Relaxed crystal structures

Re6C2N (Cmcm), relaxed in r2SCAN:
{"group": "Cmcm", "cell": {"a": 8.558, "b": 4.937, "c": 9.782}, "sites": [["Re", "8f", 0, 0.6682, 0.1082], ["Re", "16h", 0.3325, 0.6656, 0.1072], ["C", "8g", 0.3333, 0.333, 0.25], ["N", "4c", 0, 0.3331, 0.25]]}

Ti20C16N3 (P4/m), no spin, relaxed in r2SCAN:
{"group": "P4/m", "cell": {"a": 6.823, "c": 8.614}, "sites": [["N", "1b", 0, 0, 0.5], ["N", "2h", 0.5, 0.5, 0.2505], ["Ti", "2g", 0, 0, 0.2641], ["Ti", "1c", 0.5, 0.5, 0], ["Ti", "1d", 0.5, 0.5, 0.5], ["Ti", "4j", 0.311, 0.105, 0], ["Ti", "4k", 0.3032, 0.1017, 0.5], ["Ti", "8l", 0.8, 0.6032, 0.2507], ["C", "4j", 0.2, 0.4026, 0], ["C", "4k", 0.2012, 0.4006, 0.5], ["C", "8l", 0.7022, 0.9005, 0.2489]]}

Ti24CuC9N12 (P-3m1), no spin, relaxed in r2SCAN:
{"group": "P-3m1", "cell": {"a": 6.064, "c": 14.964}, "sites": [["Cu", "1a", 0, 0, 0], ["Ti", "6i", 0.1766, 0.8234, 0.0924], ["Ti", "6i", 0.8386, 0.1614, 0.4204], ["Ti", "6i", 0.5037, 0.4963, 0.7492], ["Ti", "2c", 0, 0, 0.2547], ["Ti", "2d", "1/3", "2/3", 0.416], ["Ti", "2d", "1/3", "2/3", 0.9195], ["C", "3e", 0.5, 0, 0], ["C", "6i", 0.1665, 0.8335, 0.3353], ["N", "1b", 0, 0, 0.5], ["N", "2d", "1/3", "2/3", 0.173], ["N", "3f", 0.5, 0, 0.5], ["N", "6i", 0.1681, 0.8319, 0.8299]]}

Ti40CuC15N20 (P-1), no spin, relaxed in r2SCAN:
{"group": "P-1", "cell": {"a": 10.493, "b": 10.529, "c": 8.577, "alpha": 65.69, "beta": 65.77, "gamma": 80.18}, "sites": [["Cu", "1a", 0, 0, 0], ["Ti", "2i", 0.0004, 0.0011, 0.2672], ["N", "1b", 0, 0, 0.5], ["N", "1d", 0.5, 0, 0], ["C", "1f", 0.5, 0, 0.5], ["Ti", "2i", 0.5013, -0.0062, 0.2521], ["C", "1c", 0, 0.5, 0], ["N", "1g", 0, 0.5, 0.5], ["Ti", "2i", 0.0059, 0.5015, 0.2466], ["N", "1e", 0.5, 0.5, 0], ["C", "1h", 0.5, 0.5, 0.5], ["Ti", "2i", 0.5007, 0.5024, 0.2507], ["Ti", "2i", 0.2159, 0.1087, 0.8387], ["N", "2i", 0.202, 0.1008, 0.1004], ["Ti", "2i", 0.1959, 0.0973, 0.3533], ["C", "2i", 0.2015, 0.1006, 0.598], ["Ti", "2i", 0.893, 0.2167, 0.9463], ["N", "2i", 0.8991, 0.202, 0.2013], ["Ti", "2i", 0.9023, 0.1956, 0.4509], ["C", "2i", 0.8995, 0.2015, 0.6986], ["N", "2i", 0.1011, 0.3031, 0.7979], ["Ti", "2i", 0.1012, 0.3027, 0.0499], ["C", "2i", 0.1006, 0.2998, 0.2999], ["Ti", "2i", 0.0996, 0.2975, 0.5496], ["C", "2i", 0.3022, 0.8992, 0.8993], ["Ti", "2i", 0.2992, 0.8969, 0.1492], ["N", "2i", 0.3002, 0.8995, 0.4002], ["Ti", "2i", 0.3011, 0.9024, 0.651], ["N", "2i", 0.4045, 0.202, 0.6968], ["Ti", "2i", 0.4014, 0.2001, 0.9424], ["Ti", "2i", 0.4015, 0.2008, 0.456], ["N", "2i", 0.7981, 0.4045, 0.8988], ["Ti", "2i", 0.7993, 0.401, 0.1429], ["Ti", "2i", 0.7998, 0.4017, 0.6565], ["Ti", "2i", 0.3039, 0.3949, 0.6505], ["C", "2i", 0.3007, 0.3997, 0.9], ["Ti", "2i", 0.2979, 0.4048, 0.1487], ["N", "2i", 0.3007, 0.3999, 0.3994], ["Ti", "2i", 0.395, 0.6957, 0.9544], ["C", "2i", 0.3996, 0.6993, 0.2006], ["Ti", "2i", 0.4046, 0.7025, 0.4466], ["N", "2i", 0.4, 0.6994, 0.7001]]}

Ti8C3N4 (R-3m), relaxed in PBEsol:
{"group": "R-3m", "cell": {"a": 5.987, "c": 14.718}, "sites": [["Ti", "18h", 0.1717, 0.8283, 0.0862], ["Ti", "6c", 0, 0, 0.2514], ["C", "9e", 0.5, 0, 0], ["N", "3b", 0, 0, 0.5], ["N", "9d", 0.5, 0, 0.5]]}

Ti8C2N5 (Immm), relaxed in PBEsol:
{"group": "Immm", "cell": {"a": 5.965, "b": 5.982, "c": 8.443}, "sites": [["Ti", "4i", 0, 0, 0.2572], ["Ti", "8n", 0.256, 0.2575, 0], ["Ti", "4j", 0.5, 0, 0.2469], ["C", "2c", 0.5, 0.5, 0], ["C", "2b", 0, 0.5, 0.5], ["N", "2d", 0.5, 0, 0.5], ["N", "8k", 0.25, 0.25, 0.25]]}

Ti8C2N5 (Immm), relaxed in r2SCAN:
{"group": "Immm", "cell": {"a": 6.005, "b": 6.024, "c": 8.505}, "sites": [["Ti", "4i", 0, 0, 0.2574], ["Ti", "8n", 0.2563, 0.2577, 0], ["Ti", "4j", 0.5, 0, 0.2459], ["C", "2c", 0.5, 0.5, 0], ["C", "2b", 0, 0.5, 0.5], ["N", "2d", 0.5, 0, 0.5], ["N", "8k", 0.25, 0.25, 0.25]]}

CuTi40C10N25 (C2/m), no spin, relaxed in r2SCAN:
{"group": "C2/m", "cell": {"a": 19.064, "b": 8.553, "c": 13.487, "beta": 134.85}, "sites": [["Cu", "2a", 0, 0, 0], ["Ti", "4g", 0, 0.2658, 0], ["Ti", "4h", 0, 0.2545, 0.5], ["Ti", "4i", 0.0454, 0, 0.6954], ["Ti", "4i", 0.0549, 0, 0.2154], ["Ti", "4i", 0.1484, 0, 0.5961], ["Ti", "4i", 0.1612, 0, 0.1084], ["Ti", "4i", 0.2466, 0, 0.4984], ["Ti", "4i", 0.2528, 0, 0.0063], ["Ti", "4i", 0.3493, 0, 0.3953], ["Ti", "4i", 0.3536, 0, 0.9032], ["Ti", "4i", 0.4474, 0, 0.298], ["Ti", "4i", 0.4513, 0, 0.8046], ["Ti", "8j", 0.0999, 0.2451, 0.8998], ["Ti", "8j", 0.1005, 0.2426, 0.4017], ["Ti", "8j", 0.1987, 0.2573, 0.7992], ["Ti", "8j", 0.2, 0.2541, 0.2997], ["C", "2b", 0, 0.5, 0], ["C", "2d", 0, 0.5, 0.5], ["C", "4i", 0.1014, 0, 0.4046], ["C", "4i", 0.1008, 0, 0.8991], ["C", "4i", 0.2998, 0, 0.7003], ["C", "4i", 0.3033, 0, 0.2021], ["N", "2c", 0, 0, 0.5], ["N", "4e", 0.25, 0.25, 0], ["N", "4f", 0.25, 0.25, 0.5], ["N", "4i", 0.2024, 0, 0.3035], ["N", "4i", 0.4004, 0, 0.1008], ["N", "8j", 0.0495, 0.2501, 0.6994], ["N", "8j", 0.0508, 0.2519, 0.2025], ["N", "8j", 0.1499, 0.2498, 0.6005], ["N", "8j", 0.1517, 0.2518, 0.1009]]}

Ti8C2N5 (P41212), relaxed in r2SCAN:
{"group": "P4_12_12", "cell": {"a": 8.525, "c": 8.529}, "sites": [["Ti", "8b", 0.3892, 0.1277, -0.0054], ["Ti", "8b", 0.8596, 0.1295, -0.0033], ["Ti", "8b", 0.6222, 0.3802, 0.0118], ["Ti", "8b", 0.871, 0.6234, -0.0041], ["N", "8b", 0.6245, 0.1269, -0.0027], ["N", "8b", 0.3755, 0.8754, 0.0002], ["C", "4a", 0.3745, 0.3745, 0], ["N", "4a", 0.6252, 0.6252, 0], ["C", "4a", 0.8774, 0.8774, 0]]}
